Relaxed structures from a DFT study of Mo(NMe2)4 adsorbed on bare monoclinic WO3(001)

They can include metastable forms and reference structures, such as a clean host or a free molecule. Learned potentials proposed many of the starting structures, and made any amorphous part.

A slab (C8H24MoN4O96W32), relaxed in r2SCAN+rVV10 with the first 64 atoms held:
165
Lattice="10.4162 0 0 -0.0416 10.4161 0 0 0 40" pbc="T T F"
O 4.424 1.112 5
O 9.318 1.441 5.007
O 9.612 6.32 5
O 4.089 6.649 5.007
W 4.149 1.048 6.661
W 9.277 1.123 6.662
O 8.126 4.812 6.746
O 2.88 4.854 6.699
W 4.048 6.331 6.662
W 9.336 6.256 6.661
O 2.897 10.02 6.746
O 8.067 10.062 6.699
O 2.665 2.281 6.782
O 5.561 5.127 6.781
O 7.852 7.489 6.782
O 0.332 10.335 6.781
O 7.856 2.3 7.171
O 0.109 2.528 7.24
O 5.28 2.561 7.194
O 0.368 5.108 7.168
O 2.628 7.508 7.171
O 5.297 7.737 7.24
O 0.051 7.769 7.194
O 5.555 10.316 7.168
W 1.564 3.659 7.407
W 6.673 3.763 7.408
W 6.751 8.867 7.407
W 1.444 8.971 7.408
O 9.296 0.739 8.964
O 3.805 1.02 8.976
O 4.067 5.947 8.964
O 8.992 6.228 8.976
O 1.916 3.687 9.095
O 6.723 4.072 9.104
O 7.103 8.895 9.095
O 1.494 9.28 9.104
W 4.215 0.994 10.665
W 9.344 1.102 10.664
O 0.459 2.131 10.727
O 5.624 2.179 10.667
O 8.207 2.538 10.728
O 0.05 4.708 10.725
W 9.402 6.202 10.665
W 4.115 6.31 10.664
O 5.646 7.339 10.727
O 0.395 7.387 10.667
O 2.978 7.746 10.728
O 5.237 9.916 10.725
O 3.039 2.491 11.233
O 5.211 4.751 11.222
O 2.626 5.152 11.223
O 8.226 7.699 11.233
O -0.018 9.959 11.222
O 7.813 10.36 11.223
W 1.601 3.622 11.293
W 6.707 3.693 11.293
O 7.883 5.107 11.284
W 6.788 8.83 11.293
W 1.478 8.902 11.293
O 2.654 10.315 11.284
O 4.554 1.029 12.857
O 9.432 1.367 12.868
O 9.741 6.237 12.857
O 4.203 6.575 12.868
O 6.744 3.26 12.98
O 1.203 3.595 12.997
O 1.512 8.466 12.978
O 6.374 8.803 12.984
W 9.451 0.904 14.546
W 9.324 6.22 14.548
O 8.239 9.922 14.519
W 4.15 0.997 14.55
O 2.72 2.139 14.596
O 3.06 4.72 14.552
O 8.321 4.681 14.634
O 5.741 5.088 14.63
W 4.234 6.13 14.551
O 7.894 7.346 14.574
O 3.089 9.886 14.627
O 0.51 10.292 14.624
O 7.973 2.09 15.116
O 5.299 2.498 15.11
W 1.525 3.625 15.148
O 0.483 5.12 15.126
O 2.735 7.295 15.111
O 0.064 7.703 15.11
O 5.673 10.344 15.124
O 0.14 2.441 15.186
W 6.825 3.517 15.187
O 5.309 7.658 15.177
W 1.595 8.725 15.19
W 6.712 8.835 15.174
O 9.414 0.485 16.69
O 3.839 0.957 16.726
O 4.222 5.777 16.725
O 8.993 6.215 16.719
O 1.976 3.596 16.864
O 6.862 3.867 16.895
O 7.151 8.795 16.854
O 1.641 9.071 16.896
W 9.462 0.839 18.379
W 4.186 0.935 18.417
W 4.254 6.085 18.424
W 9.35 6.189 18.407
O 0.457 2.099 18.486
O 0.2 4.775 18.548
O 5.389 9.97 18.632
O 5.609 2.131 18.703
O 8.3 2.302 18.664
O 5.639 7.314 18.669
O 0.38 7.353 18.698
O 3.059 7.514 18.736
W 1.594 3.548 18.942
O 3.053 2.328 19.066
O 5.42 4.768 19.118
O 2.836 4.98 19.055
O 8.118 4.955 19.129
O 8.248 7.535 19.117
O 0.196 9.993 19.108
O 8.033 10.198 19.079
W 6.885 3.497 19.18
W 1.638 8.709 19.221
W 6.779 8.765 19.2
O 2.874 10.171 19.156
O 1.218 3.478 20.701
O 6.922 3.214 20.866
H 4.397 3.895 20.903
O 1.631 8.452 20.911
O 6.497 8.79 20.878
H 9.507 2.375 21.03
H 9.403 0.596 21.21
H 4.838 1.469 21.309
H 0.165 5.913 21.277
H 9.493 4.529 21.562
C 9.522 1.549 21.739
H 3.436 0.549 21.925
C 4.094 3.849 21.954
C 10.088 5.301 22.046
C 4.101 1.392 22.118
H 3.46 4.727 22.145
N 3.358 2.629 22.204
H 8.663 1.661 22.408
N 0.354 1.526 22.488
H 0.642 9.873 22.476
Mo 1.531 3.013 22.629
H 4.99 3.916 22.579
H 9.41 5.949 22.611
H 4.67 1.202 23.038
N 0.656 4.736 22.964
H 1.88 6.464 22.985
C 0.556 0.27 23.2
C 1.362 5.788 23.679
H 10.098 0.051 23.826
H 1.445 0.321 23.826
H 0.641 6.395 24.242
H 2.086 5.367 24.377
N 1.916 2.801 24.562
H 4.013 2.792 24.552
H 10.275 2.764 24.988
C 3.184 2.77 25.255
C 0.814 2.846 25.504
H 3.271 1.866 25.875
H 3.283 3.63 25.934
H 0.817 3.791 26.066
H 0.895 2.03 26.234

A slab (C8H24MoN4O96W32), relaxed in r2SCAN+rVV10 with the first 64 atoms held:
165
Lattice="10.4162 0 0 -0.0416 10.4161 0 0 0 40" pbc="T T F"
O 4.424 1.112 5
O 9.318 1.441 5.007
O 9.612 6.32 5
O 4.089 6.649 5.007
W 4.149 1.048 6.661
W 9.277 1.123 6.662
O 8.126 4.812 6.746
O 2.88 4.854 6.699
W 4.048 6.331 6.662
W 9.336 6.256 6.661
O 2.897 10.02 6.746
O 8.067 10.062 6.699
O 2.665 2.281 6.782
O 5.561 5.127 6.781
O 7.852 7.489 6.782
O 0.332 10.335 6.781
O 7.856 2.3 7.171
O 0.109 2.528 7.24
O 5.28 2.561 7.194
O 0.368 5.108 7.168
O 2.628 7.508 7.171
O 5.297 7.737 7.24
O 0.051 7.769 7.194
O 5.555 10.316 7.168
W 1.564 3.659 7.407
W 6.673 3.763 7.408
W 6.751 8.867 7.407
W 1.444 8.971 7.408
O 9.296 0.739 8.964
O 3.805 1.02 8.976
O 4.067 5.947 8.964
O 8.992 6.228 8.976
O 1.916 3.687 9.095
O 6.723 4.072 9.104
O 7.103 8.895 9.095
O 1.494 9.28 9.104
W 4.215 0.994 10.665
W 9.344 1.102 10.664
O 0.459 2.131 10.727
O 5.624 2.179 10.667
O 8.207 2.538 10.728
O 0.05 4.708 10.725
W 9.402 6.202 10.665
W 4.115 6.31 10.664
O 5.646 7.339 10.727
O 0.395 7.387 10.667
O 2.978 7.746 10.728
O 5.237 9.916 10.725
O 3.039 2.491 11.233
O 5.211 4.751 11.222
O 2.626 5.152 11.223
O 8.226 7.699 11.233
O -0.018 9.959 11.222
O 7.813 10.36 11.223
W 1.601 3.622 11.293
W 6.707 3.693 11.293
O 7.883 5.107 11.284
W 6.788 8.83 11.293
W 1.478 8.902 11.293
O 2.654 10.315 11.284
O 4.554 1.029 12.857
O 9.432 1.367 12.868
O 9.741 6.237 12.857
O 4.203 6.575 12.868
O 6.739 3.255 12.978
O 1.209 3.594 12.999
O 1.509 8.461 12.979
O 6.377 8.801 12.985
W 9.452 0.906 14.546
W 9.32 6.209 14.546
O 8.242 9.919 14.527
W 4.15 0.989 14.55
O 2.723 2.138 14.612
O 3.06 4.72 14.561
O 8.319 4.672 14.613
O 5.743 5.085 14.62
W 4.239 6.129 14.551
O 7.894 7.343 14.579
O 3.088 9.882 14.611
O 0.508 10.289 14.618
O 7.972 2.087 15.111
O 5.298 2.495 15.118
O 0.481 5.117 15.123
O 2.737 7.294 15.116
O 0.063 7.695 15.12
O 5.675 10.34 15.118
O 0.142 2.441 15.182
W 6.822 3.513 15.186
W 1.528 3.625 15.155
O 5.311 7.655 15.178
W 1.591 8.719 15.177
W 6.717 8.832 15.177
O 9.416 0.512 16.694
O 3.851 0.93 16.724
O 4.247 5.755 16.723
O 8.966 6.169 16.708
O 1.954 3.602 16.88
O 6.875 3.871 16.891
O 7.147 8.797 16.86
O 1.641 9.092 16.879
W 4.195 0.929 18.415
W 9.457 0.859 18.386
W 4.261 6.085 18.418
W 9.345 6.166 18.391
O 0.456 2.1 18.541
O 0.196 4.764 18.554
O 0.373 7.347 18.622
O 5.617 2.132 18.672
O 8.297 2.307 18.708
O 5.63 7.318 18.692
O 3.054 7.514 18.658
O 5.399 9.97 18.662
O 3.062 2.34 19.043
W 1.612 3.555 18.959
O 5.411 4.762 19.105
O 2.825 5.002 19.087
O 8.254 7.53 19.102
O 0.189 9.987 19.085
O 2.871 10.172 19.137
O 8.038 10.207 19.099
W 6.86 3.499 19.198
O 8.109 4.957 19.156
W 1.635 8.704 19.151
W 6.794 8.763 19.211
O 1.208 3.507 20.726
O 1.628 8.422 20.837
O 6.844 3.232 20.884
O 6.546 8.772 20.895
H 0.802 5.942 21.017
H 9.65 6.778 21.15
H 0.329 10.372 21.274
H 8.393 0.716 21.365
H 3.729 3.771 21.677
H 2.739 5.236 21.712
C -0.022 6.178 21.688
H 1.622 1.054 21.833
H 7.788 5.468 21.779
C 0.643 0.635 22.085
N 10.051 1.676 22.204
N 9.766 4.973 22.209
C 8.691 1.19 22.308
C 3.194 4.469 22.333
H 7.999 2.007 22.495
Mo 0.385 3.406 22.535
H 0.367 6.808 22.496
C 8.397 5.188 22.644
H 0.723 0.047 23.009
H 3.924 4.949 22.994
H 8.608 0.427 23.092
H 7.975 4.284 23.074
N 2.2 3.791 23.16
H 8.361 6.005 23.376
H 3.402 2.106 23.615
C 2.837 2.902 24.118
N 10.182 3.277 24.422
H 9.916 1.201 24.628
H 3.548 3.469 24.73
H -0.015 5.353 24.682
H 2.099 2.439 24.773
C 9.844 2.114 25.213
C 10.28 4.447 25.273
H 8.823 2.194 25.611
H 0.732 4.364 25.943
H 9.387 4.548 25.903
H 0.099 2.021 26.078

A slab (C8H24MoN4O96W32), relaxed in r2SCAN+rVV10 with the first 64 atoms held:
165
Lattice="10.4162 0 0 -0.0416 10.4161 0 0 0 40" pbc="T T F"
O 4.424 1.112 5
O 9.318 1.441 5.007
O 9.612 6.32 5
O 4.089 6.649 5.007
W 4.149 1.048 6.661
W 9.277 1.123 6.662
O 8.126 4.812 6.746
O 2.88 4.854 6.699
W 4.048 6.331 6.662
W 9.336 6.256 6.661
O 2.897 10.02 6.746
O 8.067 10.062 6.699
O 2.665 2.281 6.782
O 5.561 5.127 6.781
O 7.852 7.489 6.782
O 0.332 10.335 6.781
O 7.856 2.3 7.171
O 0.109 2.528 7.24
O 5.28 2.561 7.194
O 0.368 5.108 7.168
O 2.628 7.508 7.171
O 5.297 7.737 7.24
O 0.051 7.769 7.194
O 5.555 10.316 7.168
W 1.564 3.659 7.407
W 6.673 3.763 7.408
W 6.751 8.867 7.407
W 1.444 8.971 7.408
O 9.296 0.739 8.964
O 3.805 1.02 8.976
O 4.067 5.947 8.964
O 8.992 6.228 8.976
O 1.916 3.687 9.095
O 6.723 4.072 9.104
O 7.103 8.895 9.095
O 1.494 9.28 9.104
W 4.215 0.994 10.665
W 9.344 1.102 10.664
O 0.459 2.131 10.727
O 5.624 2.179 10.667
O 8.207 2.538 10.728
O 0.05 4.708 10.725
W 9.402 6.202 10.665
W 4.115 6.31 10.664
O 5.646 7.339 10.727
O 0.395 7.387 10.667
O 2.978 7.746 10.728
O 5.237 9.916 10.725
O 3.039 2.491 11.233
O 5.211 4.751 11.222
O 2.626 5.152 11.223
O 8.226 7.699 11.233
O -0.018 9.959 11.222
O 7.813 10.36 11.223
W 1.601 3.622 11.293
W 6.707 3.693 11.293
O 7.883 5.107 11.284
W 6.788 8.83 11.293
W 1.478 8.902 11.293
O 2.654 10.315 11.284
O 4.554 1.029 12.857
O 9.432 1.367 12.868
O 9.741 6.237 12.857
O 4.203 6.575 12.868
O 6.743 3.261 12.98
O 1.202 3.595 12.997
O 1.511 8.467 12.978
O 6.373 8.803 12.984
W 9.45 0.905 14.546
W 9.323 6.221 14.547
O 8.238 9.922 14.518
W 4.149 0.997 14.55
O 2.72 2.139 14.596
O 3.059 4.721 14.551
O 8.32 4.681 14.635
O 5.74 5.088 14.631
W 4.233 6.13 14.55
O 7.893 7.347 14.572
O 3.089 9.886 14.627
O 0.509 10.292 14.626
O 7.972 2.09 15.115
O 5.298 2.498 15.11
W 1.524 3.625 15.147
O 0.482 5.12 15.126
O 2.734 7.295 15.11
O 0.064 7.703 15.111
O 5.672 10.344 15.125
O 0.139 2.441 15.186
W 6.824 3.518 15.187
O 5.308 7.658 15.177
W 1.594 8.725 15.19
W 6.711 8.835 15.173
O 9.409 0.486 16.69
O 3.837 0.958 16.727
O 4.219 5.778 16.725
O 8.989 6.217 16.717
O 1.976 3.596 16.863
O 6.86 3.866 16.896
O 7.15 8.795 16.853
O 1.641 9.07 16.897
W 9.459 0.839 18.379
W 4.183 0.935 18.418
W 4.252 6.086 18.423
W 9.347 6.188 18.406
O 0.454 2.099 18.482
O 0.198 4.774 18.541
O 5.387 9.97 18.632
O 5.606 2.131 18.707
O 8.297 2.301 18.669
O 5.637 7.314 18.665
O 0.378 7.353 18.696
O 3.057 7.514 18.739
W 1.592 3.548 18.939
O 3.05 2.329 19.067
O 5.417 4.769 19.119
O 2.832 4.98 19.053
O 8.115 4.955 19.128
O 8.246 7.534 19.116
O 0.194 9.993 19.106
O 8.031 10.198 19.08
W 6.881 3.498 19.183
W 1.635 8.709 19.222
W 6.777 8.764 19.199
O 2.872 10.171 19.158
O 1.209 3.482 20.697
O 6.917 3.22 20.869
H 4.402 3.951 20.936
O 1.625 8.452 20.912
O 6.494 8.788 20.877
H 9.502 2.352 21.029
H 9.434 0.572 21.212
H 4.83 1.53 21.322
H 0.112 5.915 21.253
H 9.467 4.507 21.524
C 9.532 1.528 21.74
H 3.446 0.603 21.965
C 4.08 3.909 21.982
C 10.038 5.292 22.015
C 4.105 1.454 22.141
N 3.35 2.684 22.225
H 3.436 4.783 22.157
H 8.669 1.624 22.407
N 0.362 1.531 22.492
H 0.684 9.884 22.497
Mo 1.512 3.039 22.631
H 4.965 3.986 22.622
H 9.339 5.925 22.571
N 0.607 4.749 22.945
H 1.794 6.502 22.979
H 4.688 1.279 23.055
C 0.584 0.284 23.214
C 1.282 5.816 23.668
H 10.13 0.055 23.841
H 1.471 0.356 23.841
H 0.543 6.408 24.221
H 2.007 5.412 24.375
N 1.882 2.846 24.568
H 3.978 2.84 24.578
H 10.236 2.813 24.977
C 3.144 2.812 25.273
C 0.771 2.884 25.501
H 3.226 1.905 25.888
H 3.234 3.668 25.957
H 0.774 3.821 26.076
H 0.842 2.057 26.221

A slab (C8H24MoN4O96W32), relaxed in r2SCAN+rVV10 with the first 64 atoms held:
165
Lattice="10.4162 0 0 -0.0416 10.4161 0 0 0 40" pbc="T T F"
O 4.424 1.112 5
O 9.318 1.441 5.007
O 9.612 6.32 5
O 4.089 6.649 5.007
W 4.149 1.048 6.661
W 9.277 1.123 6.662
O 8.126 4.812 6.746
O 2.88 4.854 6.699
W 4.048 6.331 6.662
W 9.336 6.256 6.661
O 2.897 10.02 6.746
O 8.067 10.062 6.699
O 2.665 2.281 6.782
O 5.561 5.127 6.781
O 7.852 7.489 6.782
O 0.332 10.335 6.781
O 7.856 2.3 7.171
O 0.109 2.528 7.24
O 5.28 2.561 7.194
O 0.368 5.108 7.168
O 2.628 7.508 7.171
O 5.297 7.737 7.24
O 0.051 7.769 7.194
O 5.555 10.316 7.168
W 1.564 3.659 7.407
W 6.673 3.763 7.408
W 6.751 8.867 7.407
W 1.444 8.971 7.408
O 9.296 0.739 8.964
O 3.805 1.02 8.976
O 4.067 5.947 8.964
O 8.992 6.228 8.976
O 1.916 3.687 9.095
O 6.723 4.072 9.104
O 7.103 8.895 9.095
O 1.494 9.28 9.104
W 4.215 0.994 10.665
W 9.344 1.102 10.664
O 0.459 2.131 10.727
O 5.624 2.179 10.667
O 8.207 2.538 10.728
O 0.05 4.708 10.725
W 9.402 6.202 10.665
W 4.115 6.31 10.664
O 5.646 7.339 10.727
O 0.395 7.387 10.667
O 2.978 7.746 10.728
O 5.237 9.916 10.725
O 3.039 2.491 11.233
O 5.211 4.751 11.222
O 2.626 5.152 11.223
O 8.226 7.699 11.233
O -0.018 9.959 11.222
O 7.813 10.36 11.223
W 1.601 3.622 11.293
W 6.707 3.693 11.293
O 7.883 5.107 11.284
W 6.788 8.83 11.293
W 1.478 8.902 11.293
O 2.654 10.315 11.284
O 4.554 1.029 12.857
O 9.432 1.367 12.868
O 9.741 6.237 12.857
O 4.203 6.575 12.868
O 6.742 3.254 12.979
O 1.202 3.595 12.988
O 1.511 8.46 12.976
O 6.395 8.8 12.991
W 9.472 0.92 14.55
W 4.145 0.992 14.549
W 4.239 6.128 14.55
O 2.723 2.142 14.601
O 3.064 4.722 14.559
O 8.325 4.675 14.622
O 5.743 5.084 14.619
W 9.342 6.2 14.552
O 7.911 7.339 14.621
O 3.09 9.881 14.61
O 8.253 9.929 14.566
O 0.518 10.293 14.612
O 7.974 2.086 15.12
O 5.301 2.491 15.124
O 0.489 5.132 15.117
O 2.741 7.296 15.119
O 0.066 7.704 15.115
O 5.671 10.333 15.124
O 0.136 2.447 15.175
W 6.826 3.511 15.178
W 1.539 3.628 15.185
O 5.32 7.653 15.176
W 1.593 8.72 15.183
W 6.725 8.832 15.18
O 9.497 0.545 16.721
O 3.798 0.942 16.706
O 4.226 5.753 16.725
O 9.057 6.146 16.77
O 1.942 3.607 16.879
O 6.887 3.892 16.879
O 7.136 8.793 16.874
O 1.627 9.079 16.887
W 9.501 0.863 18.417
W 4.176 0.959 18.389
W 4.248 6.065 18.422
O 5.645 2.11 18.533
W 9.362 6.155 18.468
O 3.072 7.531 18.65
O 5.365 9.961 18.625
O 0.483 2.082 18.686
O 8.328 2.322 18.65
O 0.182 4.747 18.746
O 0.395 7.319 18.726
O 5.641 7.291 18.69
O 3.114 2.35 19.071
W 6.863 3.468 19.136
O 5.402 4.721 19.06
O 2.838 5.02 19.118
O 8.256 7.539 19.112
W 6.777 8.782 19.148
O 0.179 9.947 19.112
O 2.851 10.192 19.101
O 8.025 10.219 19.051
W 1.617 3.552 19.203
O 8.069 4.959 19.172
W 1.661 8.711 19.184
O 6.804 3.11 20.799
O 6.509 8.815 20.833
O 1.382 3.499 20.886
O 1.73 8.462 20.865
H 6.657 5.885 21.142
H 0.656 6.054 21.348
H 5.143 6.783 21.307
H 9.523 8.717 21.299
H 9.275 4.173 21.363
H 8.585 10.203 21.458
C 5.822 6.086 21.813
H 5.296 5.143 22.005
C 9.237 9.506 21.994
H 10.146 10.03 22.31
C 9.028 4.507 22.375
C 0.323 6.24 22.375
H 7.969 4.311 22.537
N 9.323 5.928 22.514
H 0.517 7.29 22.595
H 0.925 5.605 23.034
H 9.629 3.919 23.079
N 6.288 6.677 23.059
N 8.537 8.96 23.149
H 7.15 0.081 23.315
H 4.692 8.027 23.314
Mo 8.123 7.109 23.398
C 5.205 7.225 23.857
C 7.861 9.986 23.926
H 4.468 6.442 24.078
H 8.627 0.318 24.271
H 5.584 7.617 24.803
H 7.375 9.55 24.801
N 8.314 6.847 25.308
H 6.928 5.273 25.393
H 9.784 8.324 25.56
C 7.722 5.712 25.997
C 9.369 7.468 26.093
H 8.468 4.933 26.209
H 10.184 6.763 26.305
H 7.295 6.03 26.957
H 8.972 7.815 27.056

A slab (C8H24MoN4O96W32), relaxed in r2SCAN+rVV10 with the first 64 atoms held:
165
Lattice="10.4162 0 0 -0.0416 10.4161 0 0 0 40" pbc="T T F"
O 4.424 1.112 5
O 9.318 1.441 5.007
O 9.612 6.32 5
O 4.089 6.649 5.007
W 4.149 1.048 6.661
W 9.277 1.123 6.662
O 8.126 4.812 6.746
O 2.88 4.854 6.699
W 4.048 6.331 6.662
W 9.336 6.256 6.661
O 2.897 10.02 6.746
O 8.067 10.062 6.699
O 2.665 2.281 6.782
O 5.561 5.127 6.781
O 7.852 7.489 6.782
O 0.332 10.335 6.781
O 7.856 2.3 7.171
O 0.109 2.528 7.24
O 5.28 2.561 7.194
O 0.368 5.108 7.168
O 2.628 7.508 7.171
O 5.297 7.737 7.24
O 0.051 7.769 7.194
O 5.555 10.316 7.168
W 1.564 3.659 7.407
W 6.673 3.763 7.408
W 6.751 8.867 7.407
W 1.444 8.971 7.408
O 9.296 0.739 8.964
O 3.805 1.02 8.976
O 4.067 5.947 8.964
O 8.992 6.228 8.976
O 1.916 3.687 9.095
O 6.723 4.072 9.104
O 7.103 8.895 9.095
O 1.494 9.28 9.104
W 4.215 0.994 10.665
W 9.344 1.102 10.664
O 0.459 2.131 10.727
O 5.624 2.179 10.667
O 8.207 2.538 10.728
O 0.05 4.708 10.725
W 9.402 6.202 10.665
W 4.115 6.31 10.664
O 5.646 7.339 10.727
O 0.395 7.387 10.667
O 2.978 7.746 10.728
O 5.237 9.916 10.725
O 3.039 2.491 11.233
O 5.211 4.751 11.222
O 2.626 5.152 11.223
O 8.226 7.699 11.233
O -0.018 9.959 11.222
O 7.813 10.36 11.223
W 1.601 3.622 11.293
W 6.707 3.693 11.293
O 7.883 5.107 11.284
W 6.788 8.83 11.293
W 1.478 8.902 11.293
O 2.654 10.315 11.284
O 4.554 1.029 12.857
O 9.432 1.367 12.868
O 9.741 6.237 12.857
O 4.203 6.575 12.868
O 6.741 3.258 12.978
O 1.209 3.593 12.992
O 1.51 8.467 12.977
O 6.383 8.801 12.986
W 9.457 0.917 14.55
O 8.246 9.927 14.539
W 4.152 0.993 14.552
O 2.722 2.136 14.616
O 3.066 4.718 14.568
O 8.322 4.679 14.627
O 5.743 5.089 14.624
W 4.235 6.131 14.551
W 9.334 6.208 14.55
O 7.905 7.346 14.595
O 3.091 9.885 14.62
O 0.51 10.296 14.634
O 7.969 2.092 15.111
O 5.296 2.497 15.113
O 0.488 5.126 15.122
O 2.738 7.295 15.105
O 0.068 7.704 15.116
O 5.675 10.34 15.117
O 0.134 2.447 15.179
W 6.82 3.519 15.185
W 1.533 3.623 15.18
O 5.317 7.657 15.178
W 1.595 8.725 15.186
W 6.722 8.834 15.179
O 9.419 0.542 16.711
O 3.852 0.939 16.739
O 4.23 5.779 16.728
O 9.018 6.181 16.726
O 1.941 3.59 16.886
O 6.857 3.874 16.89
O 7.147 8.808 16.864
O 1.66 9.069 16.891
W 4.183 0.935 18.433
W 9.463 0.86 18.406
W 4.259 6.083 18.426
W 9.362 6.168 18.417
O 0.457 2.087 18.612
O 0.176 4.738 18.614
O 5.613 2.123 18.687
O 8.294 2.324 18.662
O 0.412 7.313 18.656
O 5.657 7.301 18.661
O 3.082 7.527 18.734
O 5.379 9.959 18.668
O 2.818 5 19.047
O 0.181 9.944 19.037
O 3.063 2.332 19.069
W 1.597 3.554 19.085
O 5.398 4.753 19.106
O 8.08 4.973 19.117
O 8.279 7.548 19.089
O 8.026 10.219 19.101
W 6.868 3.499 19.184
W 1.636 8.704 19.196
W 6.794 8.764 19.195
O 2.854 10.177 19.152
O 1.292 3.538 20.807
O 6.906 3.229 20.864
O 1.587 8.451 20.881
O 6.525 8.741 20.869
H 9.984 0.75 21.011
H 9.511 2.484 21.034
H 4.206 3.633 21.03
H 10.289 6.231 21.112
H 9.394 4.706 21.388
C 9.651 1.591 21.639
H 3.319 5.059 21.594
C 3.917 4.206 21.916
C 9.837 5.574 21.873
H 8.68 1.317 22.066
H 4.836 4.574 22.387
H 9.033 6.14 22.36
H 4.336 1.655 22.606
N 0.205 1.818 22.692
N 0.424 5.183 22.84
H 1.399 7.048 22.843
H 0.887 10.255 22.783
N 3.17 3.391 22.858
Mo 1.227 3.434 22.999
C 0.467 0.59 23.435
C 3.969 2.311 23.405
C 1.008 6.309 23.551
H 9.938 0.173 23.807
H 4.848 2.703 23.933
H 3.386 1.708 24.104
H 1.824 5.979 24.196
H 0.249 6.799 24.176
H 1.124 0.781 24.282
H 9.608 2.766 24.979
N 1.219 3.315 24.952
H 3.2 3.892 25.326
C 10.385 3.111 25.661
C 2.285 3.668 25.868
H 10.043 4.044 26.128
H 0.09 2.367 26.461
H 2.009 4.551 26.461
H 2.48 2.853 26.578

A slab (C8H24MoN4O96W32), relaxed in r2SCAN+rVV10 with the first 64 atoms held:
165
Lattice="10.4162 0 0 -0.0416 10.4161 0 0 0 40" pbc="T T F"
O 4.424 1.112 5
O 9.318 1.441 5.007
O 9.612 6.32 5
O 4.089 6.649 5.007
W 4.149 1.048 6.661
W 9.277 1.123 6.662
O 8.126 4.812 6.746
O 2.88 4.854 6.699
W 4.048 6.331 6.662
W 9.336 6.256 6.661
O 2.897 10.02 6.746
O 8.067 10.062 6.699
O 2.665 2.281 6.782
O 5.561 5.127 6.781
O 7.852 7.489 6.782
O 0.332 10.335 6.781
O 7.856 2.3 7.171
O 0.109 2.528 7.24
O 5.28 2.561 7.194
O 0.368 5.108 7.168
O 2.628 7.508 7.171
O 5.297 7.737 7.24
O 0.051 7.769 7.194
O 5.555 10.316 7.168
W 1.564 3.659 7.407
W 6.673 3.763 7.408
W 6.751 8.867 7.407
W 1.444 8.971 7.408
O 9.296 0.739 8.964
O 3.805 1.02 8.976
O 4.067 5.947 8.964
O 8.992 6.228 8.976
O 1.916 3.687 9.095
O 6.723 4.072 9.104
O 7.103 8.895 9.095
O 1.494 9.28 9.104
W 4.215 0.994 10.665
W 9.344 1.102 10.664
O 0.459 2.131 10.727
O 5.624 2.179 10.667
O 8.207 2.538 10.728
O 0.05 4.708 10.725
W 9.402 6.202 10.665
W 4.115 6.31 10.664
O 5.646 7.339 10.727
O 0.395 7.387 10.667
O 2.978 7.746 10.728
O 5.237 9.916 10.725
O 3.039 2.491 11.233
O 5.211 4.751 11.222
O 2.626 5.152 11.223
O 8.226 7.699 11.233
O -0.018 9.959 11.222
O 7.813 10.36 11.223
W 1.601 3.622 11.293
W 6.707 3.693 11.293
O 7.883 5.107 11.284
W 6.788 8.83 11.293
W 1.478 8.902 11.293
O 2.654 10.315 11.284
O 4.554 1.029 12.857
O 9.432 1.367 12.868
O 9.741 6.237 12.857
O 4.203 6.575 12.868
O 6.742 3.256 12.976
O 1.211 3.595 12.992
O 1.512 8.467 12.978
O 6.386 8.802 12.986
O 8.248 9.927 14.547
W 9.458 0.92 14.55
W 4.154 0.998 14.552
O 2.719 2.135 14.616
O 3.067 4.717 14.574
O 8.324 4.677 14.628
O 5.748 5.089 14.616
W 4.239 6.129 14.551
W 9.334 6.208 14.551
O 7.907 7.347 14.597
O 3.092 9.887 14.623
O 0.509 10.296 14.635
O 7.966 2.091 15.109
O 5.294 2.501 15.108
O 0.491 5.126 15.126
O 2.741 7.294 15.109
O 0.071 7.703 15.114
O 5.674 10.341 15.117
O 0.13 2.452 15.171
W 6.821 3.519 15.188
W 1.534 3.623 15.184
O 5.319 7.656 15.178
W 1.598 8.723 15.18
W 6.723 8.836 15.18
O 9.422 0.572 16.721
O 3.863 0.957 16.746
O 4.252 5.76 16.719
O 9.016 6.176 16.72
O 1.931 3.569 16.893
O 6.855 3.866 16.892
O 7.142 8.816 16.867
O 1.658 9.075 16.884
W 4.185 0.945 18.442
W 9.459 0.858 18.422
W 4.265 6.077 18.415
W 9.363 6.162 18.41
O 0.169 4.721 18.594
O 0.421 7.296 18.636
O 0.454 2.071 18.696
O 5.622 2.121 18.705
O 8.296 2.325 18.7
O 5.664 7.293 18.656
O 3.095 7.532 18.684
O 5.374 9.959 18.683
O 2.811 5.013 19.03
O 0.168 9.921 19.022
O 3.07 2.343 19.098
W 1.595 3.56 19.099
O 5.389 4.746 19.117
O 8.066 4.976 19.108
O 8.285 7.555 19.069
O 2.843 10.187 19.135
O 8.022 10.223 19.12
W 6.868 3.5 19.213
W 1.644 8.697 19.16
W 6.793 8.76 19.195
O 1.309 3.615 20.823
O 1.629 8.431 20.84
O 6.89 3.252 20.898
O 6.531 8.714 20.87
H 0.718 5.946 21.042
H 9.339 5.883 20.968
H 0.184 0.32 21.235
H 4.066 4.41 21.326
H 1.729 1.175 21.363
C 10.217 6.027 21.617
H 2.895 5.657 21.815
C 0.884 0.788 21.934
H 10.159 7.043 22.02
C 3.585 4.896 22.184
H 8.659 1.231 22.409
H 1.206 10.407 22.595
N 0.233 1.833 22.697
H 4.271 2.369 22.679
H 8.084 4.742 22.741
N 10.171 5.058 22.694
H 4.364 5.396 22.772
Mo 0.984 3.598 22.994
N 2.89 3.93 23.009
C 9.365 1.416 23.228
C 8.886 5.119 23.388
C 3.749 2.871 23.503
H 8.656 6.16 23.641
H 9.457 0.487 23.807
H 8.941 2.186 23.873
H 3.17 2.123 24.052
H 4.508 3.278 24.184
H 8.913 4.529 24.302
N 0.745 3.508 24.937
H 0.761 5.598 25.12
H 0.719 1.422 25.158
C 0.904 4.709 25.734
C 0.778 2.321 25.767
H 1.911 4.758 26.173
H 1.708 2.279 26.352
H 10.362 2.317 26.485
H 0.181 4.731 26.56
